Relaxed structures: Ia-3 Gd2O3(110) on P-43m Cu3NbSe4(110)

1 cell of Gd2O3(110) on 2 of Cu3NbSe4(110), with [1-11] along [1-11]; the film is strained by +4.9% and +4.9% in the plane and −3.0% along its normal. The learned potential PET-MAD placed the film on the substrate, for up to three pairs of terminations. DFT then relaxed up to 6 Å on each side of the interface, with the rest of the substrate held and the rest of the film rigid, and the same atoms of each slab alone.

The interface (36 Cu, 40 Gd, 12 Nb, 60 O and 48 Se atoms), relaxed in r2SCAN+rVV10:
196
Lattice="5.6223 7.9511 0 -5.6223 7.9511 0 0 0 56" pbc="T T F"
Se -1.326 8.188 7.034
Se 4.296 8.188 7.034
Cu -2.569 10.069 7.528
Cu 3.053 10.069 7.528
Se -4.226 5.998 9.005
Se 1.396 5.998 9.005
Nb -2.81 7.944 9.004
Nb 2.812 7.944 9.004
Cu 0.006 0.035 9.052
Se 1.383 2.058 9.143
Cu 0.006 7.986 9.052
Se 1.383 10.009 9.143
Se -1.397 3.978 11.019
Cu -2.863 5.951 11.001
Cu 2.759 5.951 11.001
Se -1.414 7.911 11.018
Se 4.208 7.911 11.018
Se -1.397 11.929 11.019
Cu -2.77 9.911 11.063
Cu 2.852 9.911 11.063
Se 1.397 1.975 13.016
Nb -2.811 3.975 13.016
Cu 0 3.976 13.016
Nb 2.811 3.975 13.016
Se -4.225 5.976 13.016
Se 1.397 5.976 13.016
Se 1.397 9.926 13.016
Cu 0 11.927 13.016
Se -1.397 3.975 15.016
Cu -2.811 5.963 15.004
Cu 2.811 5.963 15.004
Se -1.397 7.951 14.991
Se 4.225 7.951 14.991
Cu -2.811 9.939 15.004
Cu 2.811 9.939 15.004
Se -1.397 11.927 15.016
Cu 0 0 16.991
Se 1.397 2 16.991
Se 1.397 5.951 16.991
Nb -2.811 7.951 16.991
Cu 0 7.951 16.991
Nb 2.811 7.951 16.991
Se 1.397 9.951 16.991
Se 1.397 13.902 16.991
Se -1.397 3.975 18.966
Cu -2.811 5.963 18.979
Cu 2.811 5.963 18.979
Se -1.397 7.951 18.991
Se 4.225 7.951 18.991
Cu -2.811 9.939 18.979
Cu 2.811 9.939 18.979
Se -1.397 11.927 18.966
Se 1.397 1.975 20.967
Nb -2.811 3.976 20.967
Cu 0 3.976 20.967
Nb 2.811 3.975 20.967
Se -4.225 5.976 20.967
Se 1.397 5.976 20.967
Se 1.397 9.926 20.967
Cu 0 11.927 20.967
Se -1.397 7.951 22.942
Se 4.225 7.951 22.942
Se -1.397 3.975 22.967
Cu -2.811 5.963 22.954
Cu 2.811 5.963 22.954
Cu -2.811 9.939 22.954
Cu 2.811 9.939 22.954
Se -1.397 11.927 22.967
Cu 0 0 24.942
Se 1.397 2 24.942
Se 1.397 5.951 24.942
Nb -2.811 7.951 24.942
Cu 0 7.951 24.942
Nb 2.811 7.951 24.942
Se 1.397 9.951 24.942
Se 1.397 13.902 24.942
Se -1.38 11.89 26.843
Se -1.415 3.919 26.865
Cu -2.768 5.931 26.899
Cu 2.868 5.937 26.855
Se -1.387 7.941 26.936
Se 4.229 7.948 26.942
Cu -2.826 9.905 26.946
Cu 2.756 9.907 26.97
Se 1.341 6.006 28.742
Cu 0.035 3.947 28.811
Nb 2.812 4.009 28.832
Cu 0.056 11.978 28.818
Nb -2.752 3.975 28.922
Se -4.131 6.018 28.92
Se -4.17 9.938 28.967
Se 1.415 9.968 29.016
Cu 2.717 6.099 30.601
Se -1.407 12.231 30.74
Se -1.293 4.008 30.844
Cu -2.832 5.827 30.944
O 2.542 6.769 32.321
Gd 0.876 12.142 32.521
O 1.74 2.899 32.649
O -3.594 6.438 32.573
Gd -4.334 8.734 32.596
Gd 1.209 8.654 32.64
Gd 0.896 5.027 32.832
O -0.358 10.27 32.816
O -0.257 7.015 32.864
O 2.379 10.693 32.852
O 5.188 8.553 33.913
Gd -2.022 10.906 34.069
O -0.44 12.819 34.131
Gd -1.907 6.629 34.237
O -0.846 4.522 34.263
Gd 3.707 6.7 34.297
O -3.082 8.746 34.38
Gd 3.739 10.374 34.538
O 2.204 4.956 34.623
O 2.232 8.449 34.623
O -0.386 6.924 36.011
Gd -4.763 8.35 35.966
O -0.838 10.59 36.005
O -3.438 6.345 36.125
Gd 0.444 4.715 36.18
O 2.2 10.987 36.199
Gd 0.527 12.627 36.189
O -0.347 2.424 36.342
O -0.772 14.724 36.319
Gd 0.818 8.945 36.36
O 2.184 4.571 37.677
Gd -1.94 6.964 37.759
O -3.491 8.841 37.764
O 2.518 8.498 37.883
Gd -1.973 10.649 37.982
Gd 3.651 10.65 37.981
O -0.837 4.852 38.079
Gd 3.617 6.382 38.203
O -0.453 12.46 38.201
O -0.504 8.779 38.286
Gd 0.846 4.405 39.6
O -3.123 6.592 39.648
O 2.082 10.902 39.651
O -0.513 2.363 39.777
Gd -4.449 8.655 39.819
Gd 1.233 8.654 39.82
O -0.514 14.948 39.859
O 2.07 6.407 39.994
O -3.142 10.724 39.985
Gd 0.855 12.914 40.036
Gd -1.996 2.985 41.433
O -0.455 4.872 41.437
O -0.513 8.535 41.351
O -0.833 12.477 41.553
Gd -1.974 6.672 41.656
Gd 3.653 6.673 41.655
O 2.517 8.821 41.757
O -3.487 8.475 41.873
Gd -1.95 10.36 41.875
O 2.194 12.764 41.96
O -0.802 2.627 43.326
Gd 0.823 8.381 43.274
O -0.388 14.893 43.318
Gd 0.502 4.691 43.493
O 2.195 6.353 43.451
O -3.432 10.985 43.533
Gd 0.445 12.644 43.49
O -0.817 6.753 43.662
Gd -4.79 8.944 43.712
O -0.404 10.397 43.66
Gd 3.681 6.987 45.048
O 2.148 8.864 45.025
O 2.169 12.548 44.971
O -3.108 8.487 45.206
Gd 3.645 10.644 45.236
Gd -1.979 10.647 45.262
O -0.875 12.806 45.339
Gd -2.044 6.341 45.448
O -0.503 4.508 45.506
O -0.504 0.866 45.581
O 2.043 2.975 46.948
O 2.394 6.625 46.858
Gd 0.757 12.349 46.902
O -0.5 10.364 46.998
Gd 1.157 8.697 47.094
O -0.53 6.973 47.171
Gd -4.353 8.675 47.22
O 2.454 10.694 47.191
O -3.541 6.408 47.303
Gd 0.729 4.915 47.464
O 5.063 8.62 48.503
O -0.644 12.874 48.486
Gd -2.094 11.061 48.568
Gd 3.521 6.624 48.7
Gd -1.978 6.699 48.703
O -1.106 4.507 48.76
O -2.66 8.812 48.81
Gd 3.708 10.208 48.853
O 2.256 8.56 49.002
O 2.252 4.859 49.079

The strained slab of Ia-3 Gd2O3(110) alone (40 Gd and 60 O atoms), relaxed in r2SCAN+rVV10:
100
Lattice="5.6223 7.9511 0 -5.6223 7.9511 0 0 0 30.24" pbc="T T F"
O 2.483 6.729 6.72
O 1.792 2.906 6.863
O -0.362 10.398 6.93
Gd 0.942 12.246 6.86
O -3.726 6.424 7.04
Gd 1.212 8.623 7.029
Gd -4.31 8.675 7.027
O 2.428 10.75 7.105
Gd 0.996 5.074 7.166
O -0.285 7.035 7.195
O 5.174 8.578 8.279
Gd -1.978 10.915 8.341
O -0.452 12.802 8.452
O -0.828 4.521 8.572
Gd -1.945 6.583 8.551
Gd 3.696 6.707 8.605
O -3.061 8.78 8.759
Gd 3.737 10.402 8.871
O 2.224 4.917 8.967
O 2.228 8.491 8.973
O -0.382 6.918 10.348
Gd -4.777 8.347 10.33
O -0.824 10.581 10.313
Gd 0.439 4.715 10.513
O -3.444 6.347 10.478
O 2.201 11.007 10.527
Gd 0.515 12.636 10.522
O -0.359 2.43 10.677
Gd 0.806 8.94 10.714
O -0.773 14.72 10.664
O 2.178 4.573 12.014
Gd -1.946 6.966 12.096
O -3.497 8.843 12.1
O 2.512 8.5 12.22
Gd -1.979 10.65 12.318
Gd 3.645 10.651 12.317
O -0.843 4.853 12.416
Gd 3.611 6.384 12.539
O -0.459 12.462 12.537
O -0.51 8.781 12.623
Gd 0.84 4.407 13.937
O -3.129 6.594 13.985
O 2.076 10.904 13.987
O -0.519 2.365 14.114
Gd -4.455 8.657 14.155
Gd 1.227 8.656 14.157
O -0.519 14.95 14.196
O 2.064 6.409 14.33
O -3.148 10.725 14.321
Gd 0.849 12.916 14.373
O -0.519 8.537 15.688
Gd -2.001 2.987 15.77
O -0.461 4.873 15.773
O -0.839 12.479 15.89
Gd -1.98 6.674 15.992
Gd 3.647 6.675 15.992
O 2.511 8.823 16.094
O -3.493 8.477 16.21
Gd -1.956 10.361 16.212
O 2.188 12.765 16.297
Gd 0.817 8.383 17.61
O -0.808 2.629 17.663
O -0.394 14.895 17.655
Gd 0.496 4.692 17.83
O 2.189 6.355 17.787
Gd 0.439 12.645 17.827
O -3.438 10.987 17.87
O -0.823 6.755 17.998
Gd -4.796 8.946 18.048
O -0.41 10.399 17.997
O 2.163 12.549 19.307
Gd 3.675 6.988 19.385
O 2.142 8.866 19.362
O -3.114 8.489 19.542
Gd -1.985 10.649 19.599
Gd 3.639 10.645 19.572
O -0.881 12.808 19.675
O -0.509 4.51 19.842
Gd -2.05 6.343 19.785
O -0.51 0.867 19.918
O 2.388 6.627 21.195
Gd 0.751 12.35 21.239
O 2.037 2.977 21.284
O -0.506 10.366 21.334
Gd 1.151 8.699 21.43
O -0.536 6.975 21.508
O 2.448 10.696 21.528
O -3.547 6.41 21.639
Gd -4.359 8.677 21.557
Gd 0.723 4.917 21.8
O 5.057 8.622 22.84
O -0.65 12.876 22.822
Gd -2.1 11.062 22.904
Gd 3.515 6.625 23.036
Gd -1.984 6.7 23.04
O -1.112 4.509 23.097
O -2.666 8.813 23.147
Gd 3.702 10.21 23.19
O 2.249 8.562 23.338
O 2.246 4.861 23.416

The interface (36 Cu, 40 Gd, 12 Nb, 60 O and 48 Se atoms), relaxed in r2SCAN+rVV10:
196
Lattice="5.6223 7.9511 0 -5.6223 7.9511 0 0 0 56" pbc="T T F"
Se -1.326 8.188 7.163
Se 4.296 8.188 7.163
Cu -2.569 10.069 7.657
Cu 3.053 10.069 7.657
Se -4.226 5.998 9.134
Se 1.396 5.998 9.134
Nb -2.81 7.944 9.133
Nb 2.812 7.944 9.133
Cu 0.006 0.035 9.181
Cu 0.006 7.986 9.181
Se 1.383 2.058 9.272
Se 1.383 10.009 9.272
Se -1.397 3.978 11.148
Cu -2.863 5.951 11.13
Cu 2.759 5.951 11.13
Se -1.414 7.911 11.147
Se 4.208 7.911 11.147
Se -1.397 11.929 11.148
Cu -2.77 9.911 11.192
Cu 2.852 9.911 11.192
Se 1.397 1.975 13.145
Nb -2.811 3.975 13.145
Cu 0 3.976 13.145
Nb 2.811 3.975 13.145
Se -4.225 5.976 13.145
Se 1.397 5.976 13.145
Se 1.397 9.926 13.145
Cu 0 11.927 13.145
Se -1.397 3.975 15.145
Cu -2.811 5.963 15.132
Cu 2.811 5.963 15.132
Se -1.397 7.951 15.12
Se 4.225 7.951 15.12
Cu -2.811 9.939 15.132
Cu 2.811 9.939 15.132
Se -1.397 11.927 15.145
Cu 0 0 17.12
Se 1.397 2 17.12
Se 1.397 5.951 17.12
Nb -2.811 7.951 17.12
Cu 0 7.951 17.12
Nb 2.811 7.951 17.12
Se 1.397 9.951 17.12
Se 1.397 13.902 17.12
Se -1.397 3.975 19.096
Cu -2.811 5.963 19.108
Cu 2.811 5.963 19.108
Se -1.397 7.951 19.12
Se 4.225 7.951 19.12
Cu -2.811 9.939 19.108
Cu 2.811 9.939 19.108
Se -1.397 11.927 19.096
Se 1.397 1.975 21.096
Nb -2.811 3.976 21.096
Cu 0 3.976 21.096
Nb 2.811 3.975 21.096
Se -4.225 5.976 21.096
Se 1.397 5.976 21.096
Se 1.397 9.926 21.096
Cu 0 11.927 21.096
Se -1.397 3.975 23.096
Cu -2.811 5.963 23.083
Cu 2.811 5.963 23.083
Se -1.397 7.951 23.071
Se 4.225 7.951 23.071
Cu -2.811 9.939 23.083
Cu 2.811 9.939 23.083
Se -1.397 11.927 23.096
Cu 0 0 25.071
Se 1.397 2 25.071
Se 1.397 5.951 25.071
Nb -2.811 7.951 25.071
Cu 0 7.951 25.071
Nb 2.811 7.951 25.071
Se 1.397 9.951 25.071
Se 1.397 13.902 25.071
Se -1.366 11.861 26.947
Se -1.407 4.095 26.954
Se 4.257 7.969 27.049
Cu -2.854 9.905 27.011
Cu 2.884 9.987 27.026
Cu -2.887 6.006 27.078
Cu 2.905 5.955 27.067
Se -1.416 7.954 27.088
Se 1.162 2.079 28.875
Cu 0.094 4.281 28.881
Nb -2.797 11.791 28.94
Nb -2.731 4.046 29.01
Cu 0.062 11.685 28.965
Se 1.247 13.865 29.041
Se 1.673 9.909 29.115
Se 1.78 6.048 29.256
Se -1.446 11.026 30.75
Se -1.239 4.481 30.886
Cu -3.156 5.803 31.03
Cu 3.252 5.256 31.187
O -0.73 13.766 32.234
O -0.655 1.519 32.376
Gd 0.901 3.136 32.424
Gd 0.85 7.545 32.575
Gd -5.04 7.641 32.565
O 1.852 5.344 32.704
O 0.22 9.633 32.729
Gd 0.647 11.875 32.754
O -3.533 5.905 32.859
O -3.468 9.384 32.937
O -0.733 7.255 34.026
Gd 3.579 5.852 34.104
O -0.348 3.644 34.166
O 2.244 7.843 34.223
Gd -1.569 9.496 34.177
Gd 3.909 9.619 34.283
O 2.277 11.304 34.33
O -0.78 11.809 34.431
Gd -2.013 5.291 34.466
O 5.175 7.529 34.508
O -3.327 9.699 35.837
O 2.289 5.409 35.943
Gd 0.761 7.257 35.94
O -3.697 5.741 36.03
Gd 0.823 3.571 36.145
Gd 0.829 11.539 36.129
O -0.317 9.371 36.194
Gd -4.762 7.882 36.334
O -0.684 1.8 36.356
O -0.669 5.493 36.399
Gd -1.998 9.846 37.727
O 1.999 7.648 37.779
O 2.413 11.284 37.771
Gd -2.376 5.583 37.943
Gd 3.303 5.585 37.946
O -0.626 11.874 37.904
O 4.991 7.242 37.986
O 1.984 3.522 38.115
O -3.225 7.829 38.113
Gd 3.633 9.283 38.165
O -0.637 5.704 39.478
O -0.69 9.386 39.564
Gd 0.861 11.262 39.56
O -0.304 1.777 39.684
Gd -4.793 7.577 39.781
Gd 0.828 7.578 39.782
O -3.658 5.424 39.88
Gd 0.796 3.893 40.003
O 2.348 5.767 40.001
O 2.297 9.447 40.087
Gd -1.975 5.87 41.401
O -0.322 11.634 41.449
O 4.883 7.324 41.451
O -3.334 7.913 41.578
Gd -1.648 9.572 41.619
Gd 4.034 9.572 41.621
O 2.288 3.279 41.66
O -0.751 3.869 41.794
Gd 3.656 5.312 41.837
O -0.341 7.503 41.785
O -3.276 5.404 43.238
Gd -4.817 7.29 43.234
O 2.288 9.691 43.152
O 1.968 5.749 43.354
Gd 0.831 3.603 43.456
Gd 0.828 11.555 43.456
O -0.304 1.454 43.558
Gd 0.851 7.867 43.676
O -0.687 9.752 43.674
O -0.627 13.414 43.761
Gd 3.611 9.843 45.019
O -3.583 7.682 45.061
O -3.196 11.258 45.057
O -0.619 3.975 45.199
Gd -2.296 5.59 45.208
Gd 3.242 5.629 45.221
O -0.643 7.244 45.259
O 2.408 7.824 45.374
Gd -1.975 9.243 45.4
O 1.985 11.488 45.425
O -0.58 1.448 46.722
O -0.594 13.794 46.731
Gd 0.925 3.352 46.847
O -0.227 9.676 46.946
O 1.986 5.421 47.131
Gd -4.746 7.617 47.106
Gd 0.875 7.486 47.173
O -3.27 5.771 47.258
O -3.246 9.471 47.438
Gd 0.852 11.823 47.376
Gd 3.829 5.994 48.517
O 2.537 7.934 48.49
O -0.371 3.688 48.578
Gd 4.019 9.519 48.642
Gd -1.473 9.584 48.644
O -0.906 7.316 48.66
O 2.479 11.304 48.74
Gd -1.84 5.181 48.788
O -1.011 11.76 48.819
O 5.289 7.643 48.95

The strained slab of Ia-3 Gd2O3(110) alone (40 Gd and 60 O atoms), relaxed in r2SCAN+rVV10:
100
Lattice="5.6223 7.9511 0 -5.6223 7.9511 0 0 0 30.24" pbc="T T F"
O -0.607 13.673 6.713
O -0.636 1.483 6.786
Gd 0.832 3.155 6.935
O 0.09 9.688 7.002
O 1.66 5.382 7.078
Gd -4.95 7.502 7.096
Gd 0.781 7.564 7.1
Gd 0.687 11.916 7.238
O -3.472 5.794 7.312
O -3.441 9.502 7.345
Gd 3.509 5.788 8.382
O -0.775 7.299 8.543
O -0.404 3.607 8.638
Gd -1.586 9.548 8.638
O 2.222 7.844 8.667
Gd 3.916 9.565 8.742
O 2.266 11.241 8.84
Gd -2.084 5.276 8.946
O -0.805 11.796 8.887
O 5.158 7.488 8.956
O -3.353 9.681 10.289
O 2.285 5.388 10.365
Gd 0.749 7.228 10.415
O -3.728 5.729 10.511
Gd 0.803 3.568 10.62
Gd 0.796 11.517 10.602
O -0.325 9.376 10.666
O -0.7 1.77 10.817
Gd -4.795 7.857 10.81
O -0.665 5.474 10.891
O 1.978 7.633 12.245
Gd -2.019 9.83 12.193
O 2.392 11.269 12.237
Gd -2.397 5.567 12.409
Gd 3.282 5.569 12.412
O -0.648 11.858 12.37
O 4.97 7.226 12.452
O 1.963 3.507 12.581
O -3.246 7.814 12.58
Gd 3.612 9.267 12.631
O -0.658 5.689 13.944
O -0.711 9.37 14.031
Gd 0.84 11.247 14.026
O -0.325 1.762 14.15
Gd -4.814 7.561 14.248
Gd 0.807 7.562 14.248
O -3.68 5.408 14.346
Gd 0.775 3.878 14.469
O 2.327 5.751 14.468
O 2.276 9.432 14.553
Gd -1.996 5.855 15.867
O 4.861 7.309 15.917
O -0.343 11.619 15.915
O -3.355 7.897 16.044
O 2.266 3.263 16.126
Gd -1.669 9.556 16.085
Gd 4.013 9.557 16.087
O -0.773 3.853 16.261
Gd 3.635 5.297 16.303
O -0.362 7.487 16.252
O 2.267 9.676 17.618
O -3.297 5.388 17.704
Gd -4.838 7.274 17.7
O 1.947 5.734 17.82
Gd 0.81 3.587 17.922
Gd 0.806 11.539 17.922
O -0.325 1.439 18.024
Gd 0.83 7.851 18.142
O -0.708 9.736 18.14
O -0.648 13.398 18.227
O -3.604 7.666 19.528
Gd 3.589 9.828 19.485
O -3.217 11.243 19.523
O -0.64 3.96 19.665
Gd -2.317 5.575 19.674
Gd 3.221 5.613 19.688
O -0.665 7.229 19.725
O 2.386 7.809 19.841
Gd -1.996 9.228 19.866
O 1.964 11.473 19.892
O -0.601 1.432 21.188
O -0.615 13.778 21.198
Gd 0.904 3.337 21.314
O -0.248 9.661 21.412
O 1.965 5.405 21.597
Gd 0.854 7.471 21.639
Gd -4.767 7.602 21.572
O -3.291 5.756 21.724
Gd 0.83 11.807 21.842
O -3.267 9.455 21.905
O -0.392 3.672 23.044
Gd 3.808 5.979 22.983
O 2.516 7.918 22.957
O -0.927 7.301 23.126
Gd 3.998 9.503 23.108
Gd -1.494 9.568 23.111
O 2.458 11.289 23.206
Gd -1.861 5.166 23.254
O -1.032 11.745 23.285
O 5.268 7.628 23.416
